Relaxed structures from a DFT study of these cases:
- an O vacancy with added N near the interface of amorphous Al2O3 on bixbyite In2O3(001)
- an O vacancy near the interface of amorphous Al2O3 on bixbyite In2O3(001)

They can include metastable forms and reference structures, such as a clean host or a free molecule. Learned potentials proposed many of the starting structures, and made any amorphous part.

A periodic cell (Al44In48NO137, charge -1), relaxed in r2SCAN:
230
Lattice="10.1571 0 0 0 10.1571 0 0 0 26.5713" pbc="T T T"
O 6.501 4.03 0.128
O 1.966 4.539 0.257
O 3.879 9.471 0.345
In 2.671 7.767 0.941
In 7.885 2.694 1.108
In 0.087 4.967 1.058
In 7.593 7.755 1.136
In 0.208 9.831 1.06
In 5.287 0.577 1.246
In 2.701 2.8 1.22
In 5.328 5.435 1.232
O 9.312 1.243 2.091
O 1.19 6.44 2.139
O 6.303 9.099 2.13
O 4.197 4.037 2.225
O 3.999 6.795 2.326
O 1.716 9.169 2.409
O 3.656 1.345 2.541
O 8.742 4.141 2.469
O 6.778 6.337 2.512
O 9.067 8.662 2.465
O 6.501 1.745 2.62
O 1.367 3.636 2.67
In 7.822 0.126 3.322
In 2.648 5.249 3.311
In 0.476 7.766 3.648
In 9.973 2.68 3.677
In 5.511 7.762 3.664
In 4.911 2.683 3.759
In 2.657 0.16 3.986
In 7.785 5.229 4.049
O 1.343 1.709 4.827
O 6.439 3.684 4.819
O 9.097 6.815 4.794
O 3.996 8.729 4.75
O 6.783 9.195 4.848
O 8.737 1.277 4.863
O 3.651 4.144 4.9
O 1.725 6.363 4.877
O 6.313 6.443 5.228
O 1.243 9.117 5.205
O 4.092 1.339 5.273
O 9.201 4.038 5.25
In 0.148 0.503 6.226
In 2.679 2.711 6.226
In 7.772 2.704 6.232
In 5.215 4.906 6.241
In 0.149 5.593 6.223
In 2.665 7.785 6.218
In 7.747 7.784 6.211
In 5.221 9.971 6.209
O 6.331 1.37 7.175
O 1.261 4.054 7.195
O 4.093 6.449 7.19
O 9.175 9.125 7.17
O 6.794 4.135 7.55
O 8.722 6.366 7.546
O 3.633 9.216 7.539
O 1.713 1.287 7.578
O 9.112 1.733 7.636
O 1.327 6.826 7.642
O 6.401 8.758 7.618
O 4.019 3.67 7.666
In 7.745 0.175 8.409
In 2.676 5.252 8.437
In 0.496 2.711 8.771
In 5.564 2.712 8.782
In 4.855 7.805 8.76
In 9.941 7.794 8.767
In 2.671 0.176 9.114
In 7.761 5.258 9.098
O 9.103 3.673 9.85
O 6.412 6.841 9.831
O 6.78 1.291 9.941
O 4.008 1.742 9.924
O 1.322 8.768 9.88
O 8.715 9.223 9.931
O 1.707 4.137 9.972
O 3.625 6.399 9.956
O 6.356 4.076 10.292
O 9.187 6.449 10.324
O 4.082 9.164 10.316
O 1.249 1.374 10.354
In 5.18 0.545 11.349
In 7.769 2.723 11.287
In 0.125 4.888 11.305
In 5.243 5.62 11.289
In 2.669 7.831 11.309
In 7.718 7.812 11.296
In 0.11 10.012 11.316
In 2.687 2.696 11.358
O 4.141 4.05 12.165
O 6.278 9.151 12.242
O 1.222 6.441 12.343
O 9.16 1.383 12.365
O 6.407 1.823 12.648
O 8.722 4.138 12.607
O 6.795 6.38 12.595
O 9.085 8.791 12.646
O 1.338 3.659 12.719
O 4.018 6.887 12.675
O 1.675 9.207 12.65
O 3.632 1.315 12.843
In 2.725 5.275 13.385
In 7.653 0.157 13.474
In 0.383 7.751 13.81
In 4.94 2.734 13.92
In 9.986 2.735 13.907
In 5.5 7.75 13.946
In 7.839 5.309 14.16
In 2.558 0.081 14.284
O 3.718 4.165 14.798
O 8.886 6.999 14.851
O 6.968 8.957 14.901
O 4.165 9.077 14.983
O 1.072 1.429 15.056
O 6.719 3.567 15.096
O 8.697 1.152 15.193
O 6.015 6.115 15.21
O 2.196 6.322 15.244
O 5.855 1.256 15.283
O 9.36 4.204 15.251
O 1.106 8.925 15.424
Al 7.31 2.043 15.884
Al 8 8.078 15.97
Al 4.78 0.149 16.102
Al 10.145 0.188 16.082
O 3.349 1.193 16.26
Al 6.09 4.758 16.307
Al 3.046 4.918 16.283
O 1.56 3.898 16.398
Al 1.91 2.129 16.719
Al 10.123 4.801 16.708
Al 1.694 7.298 16.675
O 9.141 9.082 16.912
O 4.636 4.097 17.09
O 0.11 6.551 17.152
O 7.53 4.916 17.28
O 7.086 7.589 17.38
O 0.645 1.081 17.506
O 7.469 1.949 17.642
O 5.539 9.847 17.597
O 2.855 6.111 17.657
O 1.477 8.507 18.011
O 9.803 4.054 18.288
Al 9.866 8.131 18.341
Al 7.633 6.227 18.372
O 2.455 2.82 18.462
Al 4.182 3.204 18.532
Al 5.87 8.238 18.59
Al 6.479 0.762 18.706
Al 8.449 2.927 18.931
O 4.143 7.992 19.027
Al 0.677 0.775 19.28
O 4.985 1.796 19.361
Al 1.081 3.638 19.35
Al 3.389 6.233 19.407
O 6.238 6.536 19.389
O 8.92 6.933 19.442
Al 2.579 8.737 19.359
O 4.351 4.557 19.642
O 6.806 9.36 19.613
O 9.723 9.524 19.597
O 7.073 3.83 19.733
O 2.404 0.294 19.782
O 7.625 1.391 20.044
N 10.111 2.315 20.023
O 1.964 4.862 20.328
O 2.082 7.333 20.298
Al 6.021 5.21 20.528
Al 8.235 9.807 20.657
Al 3.896 1.031 20.751
Al 6.479 2.538 20.936
O 4.249 6.243 21.22
Al 8.573 6.757 21.224
Al 3.682 4.282 21.408
O 3.092 2.494 21.52
Al 1.671 6.186 21.64
O 5.5 1.216 21.739
Al 9.305 2.273 21.675
O 7.33 5.638 21.731
O 5.46 3.929 21.774
O 7.906 8.34 21.8
O 3.724 9.489 21.765
O 10.061 6.102 22.004
O 9.147 0.509 22.053
O 7.747 2.889 22.161
Al 3.988 7.716 22.176
O 0.176 3.377 22.637
O 2.547 4.668 22.789
O 1.492 0.966 22.947
Al 1.875 2.863 22.86
O 2.399 7.359 22.869
Al 6.933 4.234 23.074
Al 2.935 10.143 23.198
Al 6.949 8.286 23.331
Al 0.012 0.055 23.403
Al 9.947 4.972 23.42
Al 5.727 1.185 23.476
O 5.22 7.741 23.479
O 0.111 8.552 23.961
O 6.899 10.016 23.981
O 4.111 0.903 24.131
O 6.145 2.728 24.175
O 8.422 4.675 24.18
O 6.114 5.393 24.16
O 7.944 7.375 24.445
Al 1.756 7.703 24.542
O 0.854 5.868 24.581
O 1.748 3.096 24.654
O 2.481 9.357 24.663
O 9.508 1.038 24.793
Al 4.836 6.377 24.881
Al 2.354 4.854 25.121
Al 7.479 5.793 25.261
Al 7.928 0.348 25.369
O 4.139 4.609 25.378
O 3.144 6.826 25.439
Al 9.447 7.763 25.398
Al 0.49 2.236 25.572
Al 5.281 3.272 25.592
Al 3.231 0.471 25.748
O 6.026 6.746 26.284
O 0.875 8.07 26.334
O 8.61 9.144 26.309
O 4.229 2.008 26.439
O 6.954 1.172 26.519
O 9.61 3.219 26.548
O 8.789 6.337 26.546
O 1.597 1.156 26.551

A periodic cell (Al44In48NO137, net moment 1 μB), relaxed in r2SCAN:
230
Lattice="10.1571 0 0 0 10.1571 0 0 0 26.5713" pbc="T T T"
O 6.517 4.022 0.137
O 1.972 4.504 0.252
O 3.89 9.456 0.35
In 2.687 7.754 0.952
In 7.891 2.683 1.123
In 0.102 4.95 1.067
In 7.605 7.742 1.144
In 0.219 9.816 1.073
In 2.712 2.784 1.234
In 5.342 5.423 1.248
In 5.295 0.563 1.255
O 9.322 1.232 2.1
O 1.204 6.428 2.141
O 6.316 9.089 2.136
O 4.205 4.027 2.232
O 4.011 6.784 2.34
O 1.727 9.156 2.417
O 3.666 1.333 2.55
O 8.751 4.133 2.479
O 6.789 6.331 2.523
O 9.076 8.651 2.471
O 6.508 1.736 2.629
O 1.376 3.63 2.678
In 7.83 0.119 3.326
In 2.656 5.243 3.316
In 0.484 7.756 3.65
In 9.977 2.678 3.681
In 5.515 7.759 3.667
In 4.92 2.677 3.765
In 2.658 0.157 3.99
In 7.793 5.228 4.053
O 1.346 1.709 4.832
O 6.441 3.689 4.824
O 9.101 6.816 4.802
O 4 8.729 4.758
O 8.737 1.279 4.869
O 3.656 4.145 4.906
O 1.729 6.36 4.884
O 6.785 9.198 4.853
O 6.315 6.446 5.236
O 1.243 9.117 5.208
O 4.09 1.343 5.279
O 9.207 4.04 5.259
In 0.148 0.506 6.222
In 2.678 2.717 6.223
In 7.773 2.711 6.228
In 5.214 4.913 6.238
In 0.149 5.599 6.222
In 2.663 7.79 6.215
In 7.746 7.789 6.208
In 5.219 9.974 6.203
O 6.323 1.38 7.174
O 1.263 4.065 7.201
O 4.091 6.456 7.199
O 9.172 9.132 7.165
O 3.625 9.227 7.545
O 1.707 1.299 7.582
O 9.108 1.742 7.639
O 6.791 4.141 7.555
O 8.722 6.375 7.555
O 1.328 6.835 7.649
O 6.396 8.766 7.62
O 4.013 3.681 7.669
In 7.733 0.191 8.385
In 2.676 5.264 8.43
In 4.84 7.82 8.75
In 0.491 2.731 8.757
In 5.558 2.722 8.768
In 9.938 7.806 8.755
In 2.666 0.194 9.111
In 7.753 5.269 9.093
O 9.1 3.694 9.842
O 6.389 6.844 9.819
O 6.769 1.301 9.943
O 3.999 1.772 9.934
O 1.307 8.786 9.89
O 8.699 9.244 9.905
O 1.713 4.162 9.981
O 3.612 6.411 9.973
O 6.333 4.09 10.297
O 9.18 6.479 10.342
O 4.067 9.179 10.323
O 1.248 1.411 10.354
In 7.666 7.85 11.24
In 5.164 0.573 11.34
In 7.75 2.739 11.266
In 0.131 4.909 11.287
In 5.215 5.625 11.285
In 2.665 7.846 11.311
In 0.078 10.065 11.259
In 2.69 2.735 11.362
O 6.238 9.17 12.245
O 4.145 4.077 12.254
O 9.14 1.41 12.36
O 1.228 6.445 12.394
O 8.719 4.154 12.569
O 6.77 6.415 12.573
O 9.008 8.863 12.58
O 1.635 9.246 12.633
O 6.39 1.853 12.659
O 1.339 3.691 12.725
O 3.986 6.886 12.712
O 3.624 1.338 12.84
In 7.606 0.189 13.463
In 2.724 5.285 13.468
In 0.277 7.833 13.654
In 9.985 2.741 13.868
In 5.502 7.758 13.931
In 4.918 2.747 13.952
In 7.841 5.325 14.079
In 2.563 0.106 14.253
O 8.896 7.019 14.8
O 3.551 4.032 14.897
O 6.967 8.965 14.905
O 4.153 9.071 14.95
O 1.061 1.436 15.048
O 6.742 3.563 15.125
O 8.686 1.151 15.193
O 9.36 4.216 15.188
O 6.079 6.109 15.201
O 5.844 1.253 15.294
O 1.024 8.904 15.361
O 2.373 6.354 15.465
Al 7.3 2.024 15.894
Al 8.012 8.075 15.954
Al 4.781 0.115 16.089
Al 10.105 0.23 16.066
O 3.336 1.143 16.217
Al 6.215 4.786 16.322
Al 2.999 4.887 16.379
Al 1.425 7.455 16.469
O 1.435 3.908 16.587
Al 1.93 2.116 16.707
Al 9.778 4.822 16.766
O 9.135 9.101 16.916
O 4.763 4.182 17.123
O 10.145 6.572 17.119
O 7.781 4.944 17.233
O 7.12 7.543 17.365
O 0.678 1.062 17.493
O 5.55 9.816 17.587
O 7.493 1.956 17.655
O 2.621 5.61 18.026
O 1.461 8.427 17.972
O 2.604 2.798 18.41
O 9.883 4.105 18.44
Al 7.7 6.234 18.411
Al 9.834 8.155 18.372
Al 4.327 3.202 18.535
Al 5.878 8.188 18.552
Al 6.509 0.717 18.709
Al 1.547 4.262 18.719
O 4.128 7.856 18.865
Al 8.475 2.943 18.955
Al 0.74 0.744 19.246
Al 2.6 8.662 19.294
O 5.047 1.759 19.367
O 6.259 6.474 19.35
Al 3.46 6.186 19.537
O 8.95 6.948 19.483
O 6.829 9.296 19.588
O 9.751 9.523 19.604
O 2.45 0.234 19.722
O 7.085 3.806 19.725
O 4.429 4.5 19.707
N 9.896 2.142 19.992
O 7.619 1.326 20.075
O 2.141 7.329 20.334
O 2.067 4.843 20.394
Al 6.031 5.207 20.574
Al 8.241 9.777 20.678
Al 3.927 0.983 20.755
Al 6.484 2.51 20.947
O 4.362 6.28 21.219
Al 8.602 6.743 21.274
Al 3.688 4.183 21.424
O 3.11 2.421 21.532
O 7.36 5.614 21.737
Al 1.701 6.158 21.672
O 5.519 1.183 21.752
Al 9.289 2.243 21.756
O 5.481 3.9 21.81
O 7.911 8.323 21.817
O 3.739 9.47 21.765
O 10.093 6.086 22.022
O 9.159 0.477 22.077
O 7.74 2.864 22.18
Al 4.022 7.709 22.213
O 0.205 3.366 22.592
O 2.603 4.615 22.823
O 1.494 0.939 22.933
Al 1.891 2.825 22.867
O 2.442 7.314 22.894
Al 6.933 4.203 23.108
Al 2.948 10.135 23.2
Al 0.034 0.019 23.427
Al 9.968 4.947 23.432
Al 6.964 8.276 23.364
Al 5.738 1.168 23.494
O 5.24 7.74 23.516
O 0.131 8.514 23.963
O 6.915 10.006 23.997
O 4.117 0.895 24.136
O 6.159 2.711 24.195
O 8.44 4.645 24.185
O 6.132 5.385 24.172
O 7.967 7.35 24.452
O 0.885 5.833 24.579
Al 1.78 7.678 24.564
O 1.736 3.063 24.651
O 2.488 9.345 24.659
O 9.523 1.021 24.798
Al 4.853 6.361 24.907
Al 2.373 4.815 25.119
Al 7.499 5.77 25.278
Al 7.942 0.338 25.387
O 4.156 4.591 25.391
Al 9.463 7.746 25.413
O 3.166 6.817 25.465
Al 0.496 2.215 25.597
Al 5.294 3.252 25.614
Al 3.239 0.455 25.757
O 6.048 6.731 26.3
O 0.892 8.051 26.337
O 8.626 9.129 26.315
O 4.236 1.991 26.448
O 6.963 1.162 26.53
O 1.606 1.135 26.563
O 9.612 3.203 26.559
O 8.808 6.32 26.555

A periodic cell (Al44In48NO137, charge +1), relaxed in r2SCAN:
230
Lattice="10.1571 0 0 0 10.1571 0 0 0 26.5713" pbc="T T T"
O 6.48 4.071 0.12
O 1.952 4.547 0.289
O 3.865 9.503 0.345
In 2.664 7.802 0.964
In 7.863 2.725 1.117
In 0.07 4.99 1.092
In 7.594 7.784 1.148
In 0.2 9.863 1.073
In 5.279 0.597 1.248
In 2.691 2.811 1.251
In 5.338 5.464 1.266
O 9.299 1.271 2.087
O 1.189 6.467 2.14
O 6.296 9.122 2.133
O 4.194 4.056 2.231
O 3.996 6.817 2.337
O 1.708 9.195 2.412
O 3.651 1.357 2.547
O 8.728 4.159 2.48
O 6.787 6.365 2.526
O 9.065 8.686 2.469
O 6.494 1.765 2.619
O 1.355 3.66 2.688
In 7.811 0.144 3.323
In 2.647 5.267 3.317
In 9.965 2.689 3.684
In 0.467 7.781 3.655
In 5.511 7.779 3.672
In 4.906 2.694 3.765
In 2.656 0.168 3.994
In 7.778 5.238 4.062
O 1.337 1.711 4.829
O 6.434 3.689 4.826
O 9.096 6.82 4.8
O 3.992 8.734 4.761
O 8.733 1.279 4.865
O 3.645 4.151 4.907
O 1.718 6.368 4.882
O 6.783 9.203 4.855
O 6.305 6.449 5.237
O 1.243 9.118 5.211
O 4.09 1.344 5.278
O 9.194 4.039 5.259
In 0.143 0.497 6.218
In 2.674 2.71 6.219
In 7.767 2.699 6.226
In 5.209 4.905 6.237
In 0.149 5.589 6.218
In 2.662 7.782 6.217
In 7.746 7.783 6.206
In 5.217 9.97 6.207
O 6.33 1.361 7.178
O 1.256 4.048 7.201
O 4.089 6.441 7.204
O 9.179 9.116 7.178
O 8.72 6.36 7.549
O 3.636 9.204 7.549
O 1.712 1.276 7.58
O 9.104 1.721 7.636
O 6.783 4.122 7.553
O 6.403 8.748 7.626
O 4.011 3.662 7.67
O 1.331 6.815 7.651
In 7.748 0.159 8.392
In 2.674 5.24 8.427
In 0.496 2.691 8.748
In 4.859 7.79 8.749
In 5.554 2.694 8.759
In 9.939 7.777 8.754
In 2.667 0.156 9.103
In 7.755 5.24 9.079
O 9.106 3.654 9.834
O 6.403 6.816 9.844
O 6.772 1.26 9.934
O 4.009 1.72 9.93
O 1.322 8.742 9.891
O 8.71 9.206 9.941
O 1.718 4.112 9.975
O 3.634 6.365 9.977
O 6.347 4.052 10.294
O 9.175 6.429 10.326
O 4.082 9.14 10.325
O 1.241 1.35 10.36
In 7.767 2.684 11.236
In 5.191 0.522 11.325
In 2.679 2.667 11.331
In 0.133 4.868 11.26
In 5.235 5.588 11.274
In 2.686 7.803 11.295
In 7.713 7.786 11.267
In 0.113 9.967 11.293
O 4.141 4.015 12.2
O 6.265 9.114 12.248
O 1.243 6.409 12.299
O 9.15 1.322 12.351
O 6.42 1.81 12.636
O 8.731 4.086 12.564
O 6.783 6.358 12.613
O 1.35 3.63 12.73
O 4.008 6.85 12.734
O 9.092 8.722 12.661
O 1.686 9.178 12.663
O 3.632 1.306 12.853
In 7.654 0.098 13.431
In 2.706 5.233 13.361
In 9.967 2.673 13.839
In 0.432 7.734 13.777
In 4.931 2.739 13.872
In 5.53 7.699 13.954
In 7.863 5.263 14.079
In 2.584 0.067 14.26
O 3.809 4.314 14.842
O 7.059 8.843 14.864
O 1.063 1.418 15.032
O 9.058 6.828 14.973
O 4.134 8.966 15.037
O 6.752 3.504 15.119
O 5.801 1.145 15.162
O 8.682 1.09 15.193
O 9.412 4.192 15.177
O 1.697 6.252 15.184
O 6.229 6.085 15.309
O 1.157 8.915 15.456
Al 7.232 1.912 15.786
Al 0.325 5.28 15.997
Al 8.063 7.984 15.965
Al 4.747 0.096 16.092
Al 10.143 0.17 16.06
O 3.343 1.187 16.213
Al 6.215 4.689 16.344
O 1.588 3.942 16.417
Al 3.177 4.809 16.41
Al 1.895 2.131 16.652
Al 1.714 7.433 16.668
O 9.173 9.04 16.903
O 4.747 4.074 17.148
O 0.185 6.554 17.274
O 7.15 7.522 17.39
O 0.639 1.103 17.467
O 7.196 1.961 17.542
O 7.639 4.716 17.52
O 2.947 6.21 17.516
O 5.546 9.805 17.572
O 1.495 8.577 18.056
O 2.553 2.84 18.389
Al 7.67 6.232 18.446
Al 9.886 8.108 18.368
Al 4.281 3.204 18.6
Al 7.9 3.213 18.605
Al 5.883 8.223 18.58
Al 6.427 0.742 18.716
O 9.692 3.334 18.959
O 4.151 8.004 19.026
Al 0.706 0.687 19.179
O 4.953 1.739 19.383
Al 1.331 3.611 19.406
Al 3.347 6.273 19.393
O 6.226 6.543 19.372
Al 2.619 8.778 19.402
O 8.938 6.927 19.492
O 6.808 9.379 19.609
O 9.703 9.534 19.578
O 6.736 3.855 19.727
O 4.26 4.602 19.66
O 2.396 0.335 19.775
O 7.638 1.495 19.974
N 0.146 2.322 20.013
O 1.917 5.007 20.218
O 2.096 7.391 20.323
Al 5.916 5.322 20.611
Al 8.232 9.841 20.648
Al 3.872 1.046 20.786
Al 6.421 2.563 20.966
O 4.288 6.296 21.229
Al 8.567 6.796 21.283
O 3.034 2.557 21.449
Al 3.682 4.319 21.443
Al 9.241 2.337 21.622
O 7.31 5.668 21.714
Al 1.65 6.238 21.667
O 5.477 1.247 21.763
O 5.404 3.974 21.836
O 7.9 8.393 21.807
O 3.695 9.53 21.756
O 9.17 0.583 21.984
O 10.051 6.145 22.033
O 7.714 2.966 22.11
Al 3.988 7.759 22.204
O 0.137 3.42 22.553
O 2.46 4.728 22.68
Al 1.825 2.909 22.842
O 1.485 1.015 22.919
O 2.4 7.401 22.884
Al 6.913 4.268 23.106
Al 2.912 0.017 23.211
Al 10.152 0.114 23.391
Al 9.95 4.995 23.44
Al 6.942 8.335 23.355
Al 5.711 1.216 23.51
O 5.214 7.799 23.492
O 0.097 8.611 23.949
O 6.904 10.066 23.978
O 4.083 0.955 24.124
O 6.146 2.768 24.175
O 8.413 4.702 24.176
O 6.112 5.449 24.162
O 7.944 7.406 24.44
O 1.676 3.187 24.617
O 0.853 5.91 24.584
Al 1.744 7.745 24.566
O 2.468 9.397 24.671
O 9.489 1.102 24.765
Al 4.824 6.402 24.906
Al 2.328 4.917 25.188
O 4.107 4.627 25.312
Al 7.474 5.828 25.278
Al 7.928 0.397 25.38
Al 9.437 7.812 25.401
O 3.128 6.849 25.46
Al 0.468 2.29 25.58
Al 5.259 3.305 25.595
Al 3.213 0.512 25.763
O 6.014 6.772 26.296
O 0.869 8.106 26.325
O 8.606 9.191 26.309
O 4.211 2.042 26.438
O 1.583 1.206 26.535
O 6.93 1.216 26.508
O 8.783 6.376 26.547
O 9.581 3.265 26.552

A periodic cell (Al44In48NO137, charge +2, net moment 1 μB), relaxed in r2SCAN:
230
Lattice="10.1571 0 0 0 10.1571 0 0 0 26.5713" pbc="T T T"
O 8.796 6.347 0.026
O 6.441 4.088 0.121
O 3.792 9.576 0.307
In 2.661 7.905 1.028
In 7.778 2.69 1.14
In 0.013 4.905 1.121
In 0.136 9.872 1.061
In 5.237 0.593 1.242
In 2.642 2.75 1.202
In 7.572 7.78 1.174
In 5.336 5.475 1.315
O 9.27 1.262 2.078
O 1.209 6.43 2.052
O 6.257 9.12 2.138
O 4.106 4.062 2.164
O 3.984 6.839 2.346
O 1.658 9.235 2.412
O 3.601 1.358 2.528
O 8.671 4.124 2.5
O 9.044 8.679 2.472
O 6.441 1.756 2.621
O 1.301 3.667 2.598
O 6.777 6.363 2.551
In 7.779 0.136 3.342
In 2.622 5.258 3.318
In 0.448 7.763 3.641
In 9.94 2.686 3.692
In 5.497 7.783 3.708
In 4.86 2.705 3.758
In 2.631 0.178 4.02
In 7.759 5.232 4.094
O 1.32 1.734 4.822
O 6.402 3.683 4.823
O 1.689 6.376 4.848
O 9.081 6.817 4.796
O 3.965 8.743 4.761
O 8.714 1.28 4.86
O 3.62 4.15 4.884
O 6.762 9.2 4.865
O 1.218 9.12 5.197
O 4.072 1.347 5.267
O 9.182 4.036 5.262
O 6.293 6.447 5.252
In 0.128 0.501 6.229
In 2.661 2.71 6.24
In 7.748 2.698 6.24
In 0.132 5.589 6.232
In 2.643 7.787 6.221
In 7.736 7.784 6.229
In 5.199 9.977 6.229
In 5.196 4.902 6.253
O 6.317 1.364 7.186
O 1.247 4.05 7.204
O 4.069 6.443 7.193
O 9.169 9.118 7.18
O 1.703 1.271 7.579
O 9.097 1.728 7.636
O 6.779 4.127 7.559
O 8.713 6.359 7.555
O 1.319 6.818 7.637
O 6.39 8.754 7.632
O 3.621 9.204 7.55
O 4.009 3.661 7.664
In 7.741 0.163 8.411
In 2.665 5.241 8.437
In 0.49 2.689 8.769
In 5.555 2.698 8.782
In 4.85 7.784 8.76
In 9.941 7.782 8.767
In 2.664 0.151 9.119
In 7.76 5.237 9.098
O 6.405 6.813 9.841
O 4.011 1.721 9.931
O 9.105 3.651 9.867
O 1.325 8.733 9.908
O 8.718 9.21 9.942
O 6.78 1.269 9.95
O 1.722 4.107 9.98
O 3.629 6.361 9.973
O 6.355 4.049 10.311
O 9.191 6.426 10.331
O 4.083 9.133 10.332
O 1.247 1.347 10.361
In 5.196 0.514 11.332
In 2.692 2.66 11.349
In 7.775 2.693 11.283
In 0.143 4.865 11.286
In 5.24 5.583 11.287
In 2.684 7.79 11.319
In 7.723 7.787 11.265
In 0.12 9.979 11.313
O 4.16 4.011 12.243
O 6.284 9.112 12.259
O 9.173 1.343 12.386
O 1.232 6.399 12.364
O 8.764 4.093 12.631
O 6.815 6.355 12.601
O 6.425 1.797 12.656
O 1.349 3.62 12.715
O 4.022 6.817 12.711
O 9.084 8.749 12.658
O 1.684 9.166 12.685
O 3.644 1.259 12.836
In 2.719 5.208 13.405
In 7.667 0.111 13.452
In 0.395 7.732 13.789
In 4.907 2.694 13.896
In 10.014 2.693 13.887
In 5.553 7.711 13.907
In 7.912 5.31 14.108
In 2.636 0.011 14.283
O 3.504 3.943 14.897
O 8.954 6.958 14.925
O 4.214 8.939 15.011
O 6.991 8.95 14.953
O 1.143 1.442 15.09
O 6.752 3.582 15.081
O 8.745 1.118 15.213
O 5.873 1.208 15.209
O 9.411 4.157 15.311
O 6.159 6.148 15.26
O 2.156 6.225 15.268
O 1.151 8.874 15.459
Al 7.31 2.016 15.756
Al 8.036 8.059 15.995
Al 4.911 0.022 16.066
Al 0.031 0.176 16.08
O 3.431 1.013 16.186
Al 6.181 4.774 16.286
Al 3.061 4.935 16.322
Al 1.737 7.336 16.631
Al 2.077 2.026 16.662
O 1.55 3.957 16.85
Al 10.074 4.812 16.77
O 9.195 9.063 16.957
O 4.738 4.189 17.078
O 0.157 6.532 17.257
O 7.581 4.859 17.441
O 0.739 1.072 17.507
O 7.307 2.08 17.519
O 7.17 7.56 17.457
O 2.929 6.193 17.623
O 5.674 9.856 17.63
O 1.539 8.525 18.042
O 2.781 2.626 18.329
Al 9.947 8.04 18.341
O 9.735 3.921 18.377
Al 4.412 3.206 18.487
Al 8.031 3.382 18.539
Al 7.656 6.26 18.517
Al 5.959 8.286 18.645
Al 6.651 0.817 18.675
Al 1.372 3.705 18.838
O 4.253 7.942 19.042
Al 0.934 0.509 19.152
O 5.215 1.838 19.401
Al 3.37 6.157 19.385
Al 2.709 8.638 19.355
O 4.379 4.548 19.626
O 6.331 6.66 19.558
O 8.991 6.891 19.567
O 9.867 9.427 19.622
O 6.982 9.479 19.649
O 2.62 0.195 19.711
O 6.913 4.005 19.75
O 7.929 1.746 19.875
N 0.754 2.256 19.969
O 1.985 4.906 20.016
O 2.147 7.315 20.351
Al 4.036 0.945 20.711
Al 5.927 5.34 20.666
Al 8.415 9.384 20.683
Al 6.402 2.643 20.892
O 0.301 2.732 21.202
O 4.282 6.199 21.249
Al 3.691 4.155 21.331
Al 8.861 1.948 21.373
O 3.137 2.37 21.408
Al 8.626 6.537 21.354
Al 1.679 6.057 21.599
O 5.611 1.191 21.702
O 5.407 3.906 21.814
O 7.293 5.558 21.846
O 3.776 9.452 21.781
O 7.958 8.135 21.863
O 9.095 0.334 21.955
O 10.102 5.834 22.1
O 7.723 2.892 22.171
Al 3.957 7.668 22.209
Al 1.695 2.765 22.495
O 2.357 4.51 22.477
O 1.439 0.952 22.878
O 2.402 7.222 22.915
Al 2.938 0.046 23.131
Al 6.948 4.21 23.163
Al 10.12 0.059 23.408
Al 6.944 8.225 23.384
Al 5.727 1.195 23.465
O 5.211 7.686 23.505
Al 10.06 4.945 23.71
O 0.669 3.291 23.916
O 0.093 8.562 23.947
O 4.062 1.026 24.047
O 6.853 9.977 23.963
O 6.152 2.733 24.185
O 8.443 4.667 24.234
O 6.119 5.351 24.252
O 7.948 7.337 24.492
Al 1.735 7.806 24.542
O 2.524 9.389 24.577
O 9.374 1.036 24.717
O 0.885 6.034 24.719
Al 4.874 6.42 24.911
O 4.037 4.665 25.269
Al 7.851 0.329 25.379
Al 0.268 2.373 25.439
Al 2.394 5.264 25.399
Al 7.481 5.758 25.359
Al 9.443 7.776 25.442
Al 5.232 3.346 25.558
O 3.155 6.92 25.56
Al 3.19 0.57 25.677
O 1.553 1.339 26.263
O 6.013 6.77 26.324
O 0.876 8.202 26.331
O 8.568 9.149 26.313
O 4.194 2.075 26.39
O 6.878 1.164 26.512
O 9.411 3.241 26.532
O 1.705 4.207 26.552
